Relaxed structures from a DFT study of the aqueous cleavage of the Ge-O bond of Ge(OH)3-OSi(OH)3 (a cluster model of SiGe's oxide) by OH⁻; 3 further explicit waters

They can include metastable forms and fragments. Learned potentials proposed many of the starting structures.

The reactants' complex (1 Ge, 13 H, 11 O and 1 Si atoms, charge -1, singlet), relaxed in B3LYP-D4 in a continuum of water:
26
pbc="F F F"
O -0.788 -2.807 -2.01
Si -0.686 -1.3 -1.33
O 0.809 -0.77 -1.363
O -1.762 -0.362 -2.168
O -1.289 -1.439 0.216
Ge -0.972 -0.68 1.779
O -0.847 1.085 1.602
O -2.307 -1.07 2.878
O 0.445 -1.389 2.563
O 1.713 1.772 1.094
O 2.35 -0.925 0.709
O 1.1 1.814 -1.593
O -1.586 2.12 -0.933
H -1.658 -3.233 -2.015
H 1.022 0.803 -1.588
H -1.84 0.554 -1.806
H 0.104 1.371 1.467
H -3.165 -0.756 2.549
H 1.233 -1.307 1.96
H 2.114 0.875 1.09
H 3.136 -1.461 0.534
H 1.786 -0.929 -0.141
H 1.594 1.959 0.134
H 1.627 2.052 -2.37
H -0.658 2.21 -1.249
H -1.474 1.813 -0.007

The products' complex (1 Ge, 13 H, 11 O and 1 Si atoms, charge -1, singlet), relaxed in B3LYP-D4 in a continuum of water:
26
pbc="F F F"
O 1.41 2.258 0.558
Si 1.714 1.373 -0.8
O 2.579 0.056 -0.226
O 2.727 2.285 -1.74
O 0.428 0.949 -1.622
Ge -2.055 0.662 1.048
O -1.906 1.293 -0.59
O -2.638 -1.008 1.137
O -3.348 1.552 1.885
O -0.527 0.866 1.95
O 0.012 -1.545 -2.258
O -0.72 -2.612 0.075
O 1.057 -1.289 1.729
H 0.705 1.883 1.136
H 2.832 -0.61 -0.883
H 3.581 2.537 -1.358
H -0.971 1.163 -0.991
H -1.987 -1.646 0.742
H -3.257 2.514 1.787
H 0.025 0.029 1.955
H -0.695 -1.538 -2.919
H 0.181 -0.571 -2.035
H -0.826 -3.571 -0.008
H -0.474 -2.273 -0.833
H 0.478 -1.87 1.181
H 1.676 -0.886 1.081

An intermediate (1 Ge, 13 H, 11 O and 1 Si atoms, charge -1, singlet), relaxed in B3LYP-D4 in a continuum of water:
26
pbc="F F F"
O 2.506 1.101 -1.041
Si 0.905 1.295 -0.743
O 0.79 2.337 0.522
O 0.251 1.941 -2.106
O 0.169 -0.105 -0.384
Ge -1.424 -1.027 -0.874
O -0.511 -2.595 -0.839
O -2.197 -0.332 0.627
O -3.033 -1.919 -1.243
O 3.75 -0.041 1.115
O 1.35 -1.166 1.843
O -1.569 2.002 1.819
O -1.466 -0.08 -2.439
H 3.037 0.74 -0.287
H -0.056 2.284 1.038
H -0.462 1.355 -2.458
H 0.429 -2.413 -0.685
H -3.113 -0.642 0.703
H -2.908 -2.584 -1.936
H 2.948 -0.498 1.475
H 3.999 0.603 1.795
H 1.321 -2.132 1.772
H -1.829 1.131 1.419
H 0.857 -0.836 1.049
H -1.441 1.818 2.762
H -2.303 -0.237 -2.903
